Relaxed structures from a DFT study of the aqueous equilibrium [Ce(C6H5O2)(H2O)7]²⁺ ⇌ [Ce(C6H4O2)(H2O)6]⁺ + H2O + H⁺; ligand, in any protonation state: catecholate

They can include metastable forms and fragments. Learned potentials proposed many of the starting structures.

A dissolved species (6 C, 1 Ce, 21 H and 10 O atoms, charge +2, doublet), relaxed in B3LYP-D4 in a continuum of water:
38
pbc="F F F"
Ce -0.493 -0.082 -1.252
O 2.272 1.624 1.066
C 1.614 1.032 2.119
C 2.292 0.717 3.291
C 1.607 0.081 4.339
C 0.252 -0.228 4.197
C -0.429 0.093 3.013
C 0.238 0.728 1.948
O -0.34 1.044 0.793
H 3.352 0.967 3.379
H 2.139 -0.168 5.261
H -0.287 -0.72 5.011
H -1.492 -0.136 2.899
O -1.669 -2.232 -2.284
O 1.97 -0.773 -0.584
O 1.199 1.676 -2.193
O -2.982 -0.252 -0.463
O 0.901 -1.295 -3.188
O -0.491 -2.067 0.49
O -1.71 0.454 -3.507
O -1.495 2.371 -1.298
H -1.383 1.211 -4.019
H 1.006 2.586 -1.918
H 1.971 -1.535 0.017
H 0.846 -0.885 -4.065
H -2.122 -2.841 -1.681
H -3.07 0.004 0.469
H -1.411 2.551 -0.346
H -1.321 -2.566 0.542
H 1.587 1.879 0.417
H 1.837 -1.243 -2.938
H -2.444 2.424 -1.489
H -1.745 -0.286 -4.133
H -3.39 -1.13 -0.521
H -0.343 -1.732 1.392
H -0.974 -2.76 -2.709
H 2.373 -0.045 -0.074
H 2.134 1.535 -1.98

A dissolved species (6 C, 1 Ce, 17 H and 8 O atoms, charge +2, doublet), relaxed in B3LYP-D4 in a continuum of water:
32
pbc="F F F"
Ce 1.315 1.008 0.379
O -0.555 -2.269 -0.066
C -1.728 -1.706 -0.541
C -2.842 -2.491 -0.832
C -4.019 -1.9 -1.307
C -4.066 -0.514 -1.484
C -2.947 0.27 -1.191
C -1.749 -0.298 -0.713
O -0.686 0.451 -0.439
H -2.778 -3.573 -0.683
H -4.887 -2.523 -1.534
H -4.978 -0.037 -1.853
H -2.975 1.355 -1.328
O 0.315 2.159 2.467
O 3.527 0.439 1.591
O 0.608 -0.853 2.02
O 1.048 3.518 -0.171
O 1.848 -1.162 -0.912
O 2.857 1.599 -1.615
H -0.643 -3.234 0
H 0.177 1.58 3.233
H 0.757 2.95 2.815
H 4.341 0.489 1.064
H 3.577 -0.408 2.062
H 1.323 -1.335 2.463
H 0.169 -1.504 1.428
H 1.814 4.01 -0.507
H 0.657 4.081 0.516
H 2.615 -1.674 -0.612
H 1.061 -1.72 -0.725
H 3.436 0.898 -1.956
H 3.41 2.396 -1.568

A dissolved species (6 C, 1 Ce, 19 H and 9 O atoms, charge +2, doublet), relaxed in B3LYP-D4 in a continuum of water:
35
pbc="F F F"
Ce -0.649 1.2 -0.519
O 0.88 -2.341 -0.729
C 1.062 -2.475 0.637
C 1.788 -3.536 1.173
C 1.972 -3.64 2.558
C 1.422 -2.665 3.395
C 0.692 -1.601 2.854
C 0.486 -1.474 1.464
O -0.215 -0.474 0.95
H 2.21 -4.283 0.494
H 2.542 -4.476 2.97
H 1.559 -2.729 4.478
H 0.257 -0.837 3.504
O 0.893 2.312 1.25
O -3.098 0.772 0.197
O 1.577 0.263 -1.433
O -1.796 3.467 0.105
O -1.335 -0.996 -1.761
O -1.977 1.83 -2.689
O 0.69 3.1 -1.77
H 1.264 -3.099 -1.199
H 0.955 3.279 1.287
H 0.78 2.022 2.169
H -3.756 1.464 0.027
H -3.5 -0.052 -0.122
H 1.496 -0.709 -1.32
H 1.771 0.407 -2.372
H -1.184 4.177 0.357
H -2.356 3.849 -0.59
H -1.285 -0.97 -2.729
H -0.64 -1.626 -1.473
H -1.436 2.158 -3.425
H -2.532 1.132 -3.073
H 0.135 3.753 -2.225
H 1.326 2.799 -2.438

A dissolved species (6 C, 1 Ce, 15 H and 7 O atoms, charge +2, doublet), relaxed in B3LYP-D4 in a continuum of water:
29
pbc="F F F"
Ce 1.823 -0.602 -0.517
O -1.029 1.64 0.388
C -1.965 0.639 0.585
C -3.282 0.936 0.93
C -4.213 -0.093 1.117
C -3.809 -1.421 0.955
C -2.486 -1.716 0.611
C -1.53 -0.7 0.419
O -0.271 -0.987 0.095
H -3.572 1.984 1.049
H -5.243 0.15 1.387
H -4.525 -2.235 1.096
H -2.161 -2.752 0.483
O 0.591 1.206 -1.836
O 1.781 -2.068 -2.623
O 1.527 1.133 1.34
O 3.326 -1.525 1.33
O 3.694 1.004 -1.249
H -1.431 2.512 0.534
H -0.058 1.546 -1.18
H 1.108 1.974 -2.126
H 2.398 -1.849 -3.341
H 0.923 -2.21 -3.055
H 2.118 1.902 1.334
H 0.623 1.479 1.173
H 3.497 -0.971 2.109
H 4.183 -1.919 1.096
H 4.519 1.002 -0.738
H 3.464 1.94 -1.366

A dissolved species (6 C, 1 Ce, 19 H and 9 O atoms, charge +2, doublet), relaxed in B3LYP-D4 in a continuum of water:
35
pbc="F F F"
Ce 0.325 1.049 -0.519
O 0.66 -1.245 -0.599
C 0.119 -2.177 0.18
C 0.277 -3.559 -0.03
C -0.32 -4.491 0.83
C -1.086 -4.066 1.919
C -1.258 -2.692 2.151
C -0.664 -1.776 1.291
O -0.772 -0.408 1.438
H 0.876 -3.89 -0.883
H -0.181 -5.56 0.643
H -1.551 -4.792 2.59
H -1.852 -2.331 2.995
O -1.975 0.149 -1.384
O 1.289 1.795 1.794
O 2.947 0.644 -0.55
O 1.635 3.303 -0.943
O 0.964 0.748 -3.021
O -1.445 2.493 0.771
O -0.917 2.827 -2.153
H -1.375 -0.16 2.155
H -2.704 0.785 -1.461
H -2.334 -0.591 -0.869
H 2.257 1.748 1.834
H 0.979 1.191 2.489
H 3.511 1.369 -0.238
H 3.215 -0.13 -0.03
H 1.013 3.916 -1.366
H 1.972 3.772 -0.163
H 1.213 1.551 -3.506
H 1.688 0.121 -3.179
H -2.338 2.115 0.796
H -1.212 2.652 1.699
H -1.693 3.203 -1.709
H -1.261 2.438 -2.972

A dissolved species (6 C, 1 Ce, 15 H and 7 O atoms, charge +2, doublet), relaxed in B3LYP-D4 in a continuum of water:
29
pbc="F F F"
Ce -0.58 0.375 1.811
O 1.523 -0.563 -1.118
C 0.54 -0.419 -2.082
C 0.816 -0.623 -3.433
C -0.192 -0.47 -4.393
C -1.48 -0.111 -3.983
C -1.754 0.094 -2.627
C -0.758 -0.052 -1.642
O -1.025 0.147 -0.353
H 1.832 -0.903 -3.727
H 0.034 -0.632 -5.449
H -2.278 0.012 -4.72
H -2.757 0.376 -2.298
O 1.02 0.357 3.84
O -1.298 2.741 2.475
O -1.923 -1.348 3.141
O 1.488 1.457 0.786
O 0.729 -1.751 1.272
H 1.941 0.619 3.679
H 1.457 -1.99 1.867
H -2.186 -1.143 4.053
H -0.934 3.1 3.301
H 1.721 0.838 0.058
H 2.363 -0.825 -1.529
H -1.592 -2.261 3.165
H 1.142 -1.538 0.406
H 2.281 1.537 1.34
H 1.074 -0.473 4.341
H -1.204 3.453 1.821

A dissolved species (6 C, 1 Ce, 15 H and 7 O atoms, charge +2, doublet), relaxed in B3LYP-D4 in a continuum of water:
29
pbc="F F F"
Ce -1.212 -0.335 0.462
O 0.413 1.115 -0.994
C 1.737 0.716 -1.006
C 2.733 1.368 -1.722
C 4.047 0.879 -1.667
C 4.334 -0.251 -0.895
C 3.322 -0.9 -0.176
C 1.998 -0.429 -0.215
O 0.987 -0.996 0.446
H 2.479 2.249 -2.318
H 4.837 1.385 -2.228
H 5.356 -0.635 -0.849
H 3.543 -1.783 0.429
O -1.143 1.74 1.944
O -1.188 -1.827 2.549
O -2.219 -2.404 -0.652
O -2.524 0.685 -1.485
O -3.594 -0.149 1.527
H 0.256 1.9 -1.543
H -0.711 2.54 1.603
H -1.968 2.041 2.358
H -1.831 -1.65 3.255
H -0.337 -1.96 2.997
H -3.06 -2.302 -1.126
H -2.315 -3.21 -0.119
H -3.472 0.849 -1.355
H -2.174 1.486 -1.906
H -4.243 -0.822 1.265
H -4.052 0.701 1.422

A dissolved species (6 C, 1 Ce, 21 H and 10 O atoms, charge +2, doublet), relaxed in B3LYP-D4 in a continuum of water:
38
pbc="F F F"
Ce 0.647 -1.264 0.131
O 0.862 2.495 -0.783
C -0.427 2.692 -0.319
C -1.209 3.758 -0.755
C -2.522 3.909 -0.288
C -3.041 2.976 0.613
C -2.252 1.906 1.051
C -0.924 1.735 0.606
O -0.165 0.73 1.022
H -0.783 4.47 -1.468
H -3.128 4.75 -0.634
H -4.064 3.079 0.985
H -2.646 1.178 1.766
O -0.084 -3.323 -1.33
O -0.885 -2.711 1.705
O -1.868 -1.093 -0.602
O 1.209 -0.801 2.731
O 2.634 0.456 0.145
O 2.229 -3.083 1.171
O 0.569 0.048 -2.142
O 2.548 -2.083 -1.55
H 1.15 3.25 -1.322
H 0.656 -3.912 -1.548
H -0.765 -3.898 -0.948
H -1.816 -2.486 1.547
H -0.719 -2.472 2.631
H -2.24 -0.201 -0.498
H -2.083 -1.356 -1.511
H 2.145 -0.607 2.896
H 0.777 0.071 2.643
H 2.17 1.286 -0.089
H 3.288 0.318 -0.558
H 1.943 -3.453 2.021
H 2.408 -3.851 0.605
H -0.314 0.03 -2.54
H 0.708 0.978 -1.865
H 2.537 -1.482 -2.312
H 3.454 -2.039 -1.207

A dissolved species (6 C, 1 Ce, 19 H and 9 O atoms, charge +2, doublet), relaxed in B3LYP-D4 in a continuum of water:
35
pbc="F F F"
Ce 0.043 0.155 1.496
O 0.343 1.528 -2.072
C 0.103 0.324 -2.713
C 0.115 0.228 -4.103
C -0.127 -1.002 -4.729
C -0.38 -2.131 -3.945
C -0.391 -2.031 -2.55
C -0.15 -0.807 -1.893
O -0.158 -0.713 -0.57
H 0.316 1.127 -4.693
H -0.115 -1.068 -5.82
H -0.57 -3.098 -4.418
H -0.587 -2.91 -1.93
O 2.329 -0.673 2.402
O -0.516 -0.133 4.081
O 1.934 1.426 0.2
O -0.19 -2.385 2.047
O -2.521 -0.15 1.784
O 0.746 2.314 2.826
O -1.168 2.069 0.212
H -2.8 -1.048 2.028
H -1.395 0.181 4.347
H 1.545 1.497 -0.699
H -0.739 2.033 -0.671
H 2.296 -1.428 3.011
H -0.635 -2.613 2.879
H 1.065 3.051 2.281
H 2.738 0.894 0.095
H -3.035 0.069 0.991
H 2.884 -0.01 2.842
H 0.101 0.304 4.689
H 0.498 2.232 -2.723
H -0.644 -2.9 1.362
H 0.077 2.701 3.413
H -1.012 2.966 0.544

A dissolved species (6 C, 1 Ce, 17 H and 8 O atoms, charge +2, doublet), relaxed in B3LYP-D4 in a continuum of water:
32
pbc="F F F"
Ce -1.473 0.109 -0.986
O 0.109 0.692 0.476
C 1.215 0.594 1.207
C 1.564 1.583 2.148
C 2.726 1.485 2.92
C 3.578 0.387 2.771
C 3.256 -0.61 1.841
C 2.098 -0.509 1.073
O 1.761 -1.481 0.146
H 0.892 2.439 2.259
H 2.964 2.272 3.64
H 4.488 0.299 3.368
H 3.905 -1.48 1.704
O -1.402 1.605 -3.089
O -2.709 2.312 -0.383
O -0.894 -2.234 -0.104
O -3.516 -0.553 0.462
O -2.469 -1.47 -2.798
O 0.694 -0.517 -2.24
H -3.541 -0.192 1.362
H 0.607 -1.198 -2.926
H -3.582 2.221 0.031
H -2.168 -2.393 -2.791
H -0.577 1.587 -3.6
H -1.339 -2.476 0.723
H -3.688 -1.503 0.563
H 2.433 -2.181 0.129
H 1.246 -0.917 -1.533
H -2.409 -1.187 -3.725
H 0.058 -2.138 0.123
H -1.614 2.544 -2.97
H -2.213 2.91 0.199

A dissolved species (6 C, 1 Ce, 21 H and 10 O atoms, charge +2, doublet), relaxed in B3LYP-D4 in a continuum of water:
38
pbc="F F F"
Ce 0.632 -1.268 0.148
O 0.903 2.521 -0.668
C -0.41 2.707 -0.271
C -1.166 3.788 -0.717
C -2.503 3.928 -0.321
C -3.072 2.968 0.52
C -2.31 1.883 0.969
C -0.958 1.724 0.596
O -0.225 0.706 1.025
H -0.699 4.521 -1.382
H -3.088 4.78 -0.674
H -4.115 3.062 0.835
H -2.744 1.136 1.639
O -0.072 -3.309 -1.35
O -0.916 -2.752 1.672
O -1.876 -1.106 -0.645
O 1.165 -0.861 2.745
O 2.618 0.44 0.236
O 2.229 -3.102 1.139
O 0.604 0.101 -2.099
O 2.533 -2.042 -1.577
H 1.222 3.29 -1.167
H -0.621 -3.991 -0.931
H 0.714 -3.774 -1.678
H -1.845 -2.531 1.499
H -0.776 -2.542 2.609
H -2.256 -0.216 -0.555
H -2.049 -1.367 -1.562
H 2.1 -0.693 2.942
H 0.746 0.019 2.713
H 2.162 1.277 0.011
H 3.284 0.313 -0.457
H 1.975 -3.449 2.009
H 2.378 -3.884 0.586
H 0.762 1.022 -1.804
H -0.28 0.111 -2.498
H 2.516 -1.396 -2.302
H 3.441 -2.016 -1.236

A dissolved species (6 C, 1 Ce, 15 H and 7 O atoms, charge +2, doublet), relaxed in B3LYP-D4 in a continuum of water:
29
pbc="F F F"
Ce -1.475 0.431 -0.025
O -0.045 -0.853 1.21
C 1.248 -1.065 0.961
C 2.038 -1.994 1.66
C 3.391 -2.167 1.339
C 3.983 -1.418 0.318
C 3.216 -0.481 -0.392
C 1.875 -0.317 -0.065
O 1.034 0.58 -0.698
H 1.572 -2.58 2.456
H 3.985 -2.897 1.896
H 5.038 -1.554 0.068
H 3.652 0.119 -1.195
O -1.145 2.889 0.601
O -1.385 1.524 -2.345
O -3.961 0.148 -0.68
O -1.416 -1.661 -1.511
O -2.762 0.658 2.184
H -0.516 1.535 -2.78
H -0.49 3.389 0.087
H -4.155 -0.103 -1.597
H -3.503 1.282 2.238
H -1.57 -1.538 -2.461
H -0.952 3.09 1.532
H -0.597 -2.179 -1.448
H -2.234 0.812 2.984
H -1.724 2.43 -2.425
H 1.468 1.042 -1.433
H -4.57 0.877 -0.48

A dissolved species (6 C, 1 Ce, 17 H and 8 O atoms, charge +2, doublet), relaxed in B3LYP-D4 in a continuum of water:
32
pbc="F F F"
Ce -1.205 0.627 0.303
O 0.396 -0.488 -1.468
C 1.576 -0.991 -0.954
C 2.455 -1.786 -1.679
C 3.629 -2.249 -1.065
C 3.898 -1.902 0.262
C 3.006 -1.098 0.985
C 1.821 -0.624 0.393
O 0.929 0.135 1.027
H 2.218 -2.042 -2.716
H 4.323 -2.877 -1.628
H 4.81 -2.26 0.747
H 3.213 -0.827 2.023
O -1.557 -1.951 0.4
O -0.629 2.814 1.573
O -1.924 -0.005 2.716
O -2.703 0.026 -1.728
O -0.808 2.447 -1.494
O -3.471 1.859 0.756
H -3.435 2.714 1.214
H -2.553 0.533 -2.542
H -1.005 3.64 1.227
H -0.797 -2.46 0.075
H -2.464 0.657 3.176
H -0.362 2.125 -2.294
H -0.274 3.199 -1.19
H -1.73 -2.292 1.292
H -1.201 -0.216 3.329
H -2.687 -0.905 -2
H -4.015 2.016 -0.032
H 0.323 2.982 1.659
H 0.222 -0.803 -2.368

A dissolved species with 12 outer waters (6 C, 1 Ce, 43 H and 21 O atoms, charge +2, doublet), relaxed in B3LYP-D4 in a continuum of water:
71
pbc="F F F"
Ce -0.394 -0.003 -1.265
O -0.21 -2.373 -1.249
C -0.659 -3.186 -0.295
C -0.356 -4.557 -0.23
C -0.859 -5.353 0.809
C -1.669 -4.795 1.802
C -1.981 -3.427 1.759
C -1.483 -2.642 0.722
O -1.723 -1.298 0.602
H 0.278 -4.99 -1.008
H -0.611 -6.417 0.839
H -2.06 -5.414 2.613
H -2.608 -2.968 2.527
O -2.772 -0.727 -2.215
O 0.507 0.632 1.068
O 2.168 -0.597 -1.173
O 0.945 2.304 -1.441
O 0.586 -0.383 -3.675
O -2.137 1.721 -0.188
O -1.433 1.573 -3.19
H -2.381 -0.96 1.266
H -2.853 -0.058 -2.916
H -3.457 -0.475 -1.556
H 1.338 1.154 0.983
H 0.75 -0.197 1.553
H 2.711 -0.058 -1.769
H 2.654 -0.622 -0.314
H 0.311 3.053 -1.47
H 1.535 2.444 -0.666
H 1.392 0.174 -3.721
H 0.89 -1.322 -3.717
H -3.045 1.356 -0.302
H -2.018 1.789 0.781
H -1.446 2.505 -2.884
H -0.834 1.548 -3.951
O 3.35 4.37 2.186
H 2.898 5.176 1.89
H 3.097 4.278 3.118
O 1.067 -3.079 -3.446
H 1.981 -3.315 -3.228
H 0.614 -2.935 -2.564
O 2.77 2.156 0.651
H 3.493 2.084 -0.022
H 2.971 2.95 1.201
O -4.493 0.293 -0.274
H -5.392 0.64 -0.375
H -4.381 0.072 0.677
O -0.716 -0.659 4.316
H -1.006 0.165 3.869
H -0.354 -0.371 5.167
O 4.627 1.94 -1.358
H 4.057 1.769 -2.142
H 5.193 1.157 -1.283
O -3.502 -0.185 2.252
H -2.898 0.532 2.551
H -3.755 -0.68 3.046
O 1.108 -1.604 2.512
H 0.692 -2.363 2.072
H 0.482 -1.345 3.236
O 3.483 -0.616 1.273
H 2.768 -0.986 1.83
H 3.379 0.352 1.35
O 2.679 1.503 -3.35
H 2.821 2.078 -4.117
H 2.015 1.964 -2.778
O -1.319 3.855 -1.639
H -1.777 3.27 -0.99
H -1.709 4.738 -1.559
O -1.434 1.581 2.64
H -1.266 2.448 3.038
H -0.622 1.338 2.12

A dissolved species with 12 outer waters (6 C, 1 Ce, 43 H and 21 O atoms, charge +2, doublet), relaxed in B3LYP-D4 in a continuum of water:
71
pbc="F F F"
Ce 0.105 0.423 -0.648
O 0.98 -1.874 -0.609
C 0.455 -2.848 0.15
C 0.728 -4.21 -0.05
C 0.171 -5.181 0.793
C -0.663 -4.804 1.849
C -0.944 -3.447 2.067
C -0.391 -2.484 1.223
O -0.607 -1.14 1.361
H 1.383 -4.497 -0.876
H 0.393 -6.237 0.62
H -1.098 -5.558 2.509
H -1.591 -3.134 2.889
O -2.017 -1.14 -1.227
O 1.33 1.31 1.497
O 2.695 0.575 -1.159
O 0.865 2.863 -1.301
O 0.416 -0.105 -3.198
O -1.642 1.692 0.853
O -1.657 1.698 -2.145
H -1.339 -0.947 2.013
H -2.195 -1.076 -2.199
H -1.89 -2.083 -1.04
H 1.894 0.603 1.901
H 0.686 1.54 2.202
H 3.087 1.381 -0.773
H 3.182 -0.168 -0.745
H 0.285 3.668 -1.327
H 1.665 3.124 -0.791
H 0.865 0.687 -3.589
H 1.031 -0.874 -3.3
H -2.464 1.145 0.798
H -1.379 1.682 1.798
H -2.246 2.362 -1.733
H -2.199 1.167 -2.752
O -2.809 3.697 -0.563
H -2.439 3.12 0.147
H -3.705 3.937 -0.287
O 1.586 2.248 -3.894
H 1.071 2.793 -4.508
H 1.351 2.58 -2.993
O 3.086 2.98 0.292
H 2.534 2.527 0.973
H 3.584 3.679 0.74
O -2.169 -0.544 -3.85
H -1.184 -0.45 -3.844
H -2.393 -1.117 -4.597
O -2.643 -0.599 2.994
H -2.327 0.257 3.336
H -3.252 -0.374 2.26
O -0.654 1.501 3.469
H -0.222 0.7 3.872
H -0.606 2.204 4.134
O 2.803 -0.689 2.622
H 3.132 -1.162 1.816
H 3.595 -0.401 3.1
O 0.592 -0.755 4.339
H 1.35 -0.844 3.718
H 0.017 -1.508 4.134
O 1.859 -2.397 -3.066
H 2.823 -2.306 -3.064
H 1.586 -2.312 -2.109
O -0.64 5.121 -1.362
H -0.754 5.441 -2.269
H -1.517 4.749 -1.105
O 3.487 -1.695 0.202
H 4.038 -2.454 -0.04
H 2.567 -1.886 -0.138
O -3.768 0.005 0.528
H -4.595 0.315 0.132
H -3.275 -0.474 -0.182

A dissolved species with 12 outer waters (6 C, 1 Ce, 45 H and 22 O atoms, charge +2, doublet), relaxed in B3LYP-D4 in a continuum of water:
74
pbc="F F F"
Ce -0.167 -0.778 -0.032
O -0.683 2.673 -1.748
C -1.571 3.106 -0.791
C -1.915 4.453 -0.663
C -2.815 4.864 0.33
C -3.369 3.915 1.194
C -3.023 2.565 1.066
C -2.119 2.127 0.08
O -1.799 0.838 -0.046
H -1.475 5.18 -1.349
H -3.078 5.92 0.419
H -4.073 4.222 1.971
H -3.45 1.814 1.735
O -1.038 -2.847 -1.392
O -1.946 -1.837 1.48
O -3.779 -0.267 -1.61
O 0.549 -0.083 2.377
O 1.215 1.44 -0.221
O 0.979 -2.9 1.148
O -0.178 0.038 -2.546
O 2.04 -1.469 -1.362
H -0.192 3.428 -2.188
H -0.277 -3.464 -1.475
H -1.743 -3.337 -0.899
H -2.331 -2.683 1.161
H -1.679 -1.96 2.42
H -3.069 0.097 -1.026
H -3.297 -0.689 -2.352
H 1.481 -0.404 2.468
H 0.589 0.901 2.471
H 0.645 1.954 -0.837
H 2.116 1.452 -0.622
H 0.363 -3.335 1.757
H 1.167 -3.553 0.437
H -0.879 -0.429 -3.051
H -0.483 0.964 -2.443
H 2.001 -0.938 -2.173
H 2.894 -1.235 -0.917
O -2.172 -1.591 -3.501
H -2.313 -2.059 -4.336
H -1.785 -2.242 -2.865
O -5.159 -2.329 -0.523
H -4.675 -1.553 -0.916
H -5.768 -2.626 -1.216
O -0.939 -1.687 4.032
H -0.333 -1.055 3.576
H -0.369 -2.41 4.335
O -3.064 -3.894 0.076
H -3.912 -3.432 -0.169
H -3.285 -4.817 0.267
O 2.948 -1.362 2.312
H 2.387 -2.099 1.981
H 3.379 -1.675 3.143
O 4.202 -2.095 4.644
H 4.543 -3.003 4.654
H 3.615 -2.049 5.416
O 0.878 4.534 -2.784
H 1.182 4.312 -3.678
H 1.679 4.445 -2.206
O 1.404 -4.102 -1.287
H 1.919 -4.804 -1.712
H 1.836 -3.245 -1.51
O 2.978 4.254 -1.047
H 3.347 3.344 -1.069
H 3.73 4.837 -1.23
O 4.267 -0.771 0.052
H 3.898 -0.973 0.953
H 5.081 -1.289 -0.035
O 3.756 1.565 -1.251
H 3.781 1.309 -2.186
H 4.079 0.773 -0.756
O 0.736 2.641 2.189
H 1.013 2.377 1.28
H 1.526 3.026 2.597

A dissolved species with 12 outer waters (6 C, 1 Ce, 45 H and 22 O atoms, charge +2, doublet), relaxed in B3LYP-D4 in a continuum of water:
74
pbc="F F F"
Ce -0.145 -0.741 -0.022
O -0.203 3.099 -0.412
C -1.498 3.129 0.05
C -2.375 4.169 -0.256
C -3.696 4.143 0.213
C -4.136 3.064 0.982
C -3.257 2.017 1.289
C -1.923 2.026 0.838
O -1.076 1.039 1.131
H -2.019 5.002 -0.867
H -4.372 4.965 -0.032
H -5.165 3.032 1.351
H -3.585 1.171 1.899
O -0.794 -2.917 -1.319
O -1.619 -2.072 1.586
O -2.651 -0.528 -0.938
O -0.215 1.067 3.666
O 1.664 1.137 0.324
O 1.362 -2.29 1.475
O -0.135 0.894 -2.089
O 2.02 -1.607 -1.361
H 0.074 3.964 -0.824
H -0.153 -3.621 -1.077
H -1.692 -3.218 -1.053
H -2.45 -2.459 1.26
H -1.736 -1.797 2.525
H -3.087 0.232 -0.518
H -2.652 -0.336 -1.908
H 0.761 1.068 3.57
H -0.541 1.098 2.726
H 1.085 1.919 0.196
H 2.386 1.222 -0.354
H 1.011 -2.614 2.347
H 1.499 -3.093 0.928
H -0.934 0.801 -2.654
H -0.165 1.784 -1.673
H 2.06 -1.185 -2.244
H 2.903 -1.424 -0.957
O 3.663 1.294 -1.521
H 3.207 0.943 -2.314
H 4.125 0.514 -1.141
O 2.518 1.124 2.915
H 3.001 1.936 3.132
H 2.254 1.217 1.964
O -0.421 -2.027 -3.928
H -0.528 -2.399 -3.022
H 0.422 -1.544 -3.899
O 0.508 -3.166 3.883
H -0.184 -2.508 4.138
H 1.211 -3.068 4.543
O 2.014 0.119 -3.517
H 2.011 0.294 -4.469
H 1.199 0.537 -3.142
O 0.678 5.381 -1.483
H 1.647 5.376 -1.544
H 0.375 5.524 -2.394
O 1.536 -4.163 -0.599
H 1.887 -3.381 -1.085
H 2.079 -4.922 -0.858
O -1.416 -1.263 4.186
H -2.083 -1.169 4.883
H -0.964 -0.377 4.095
O -2.222 -0.041 -3.562
H -1.642 -0.789 -3.866
H -2.777 0.223 -4.311
O 4.49 -1.036 -0.291
H 4.346 -1.1 0.694
H 5.229 -1.626 -0.5
O 3.799 -1.269 2.295
H 2.955 -1.707 2.036
H 3.498 -0.388 2.613
O -3.382 -3.08 -0.372
H -3.385 -2.133 -0.647
H -4.2 -3.47 -0.713
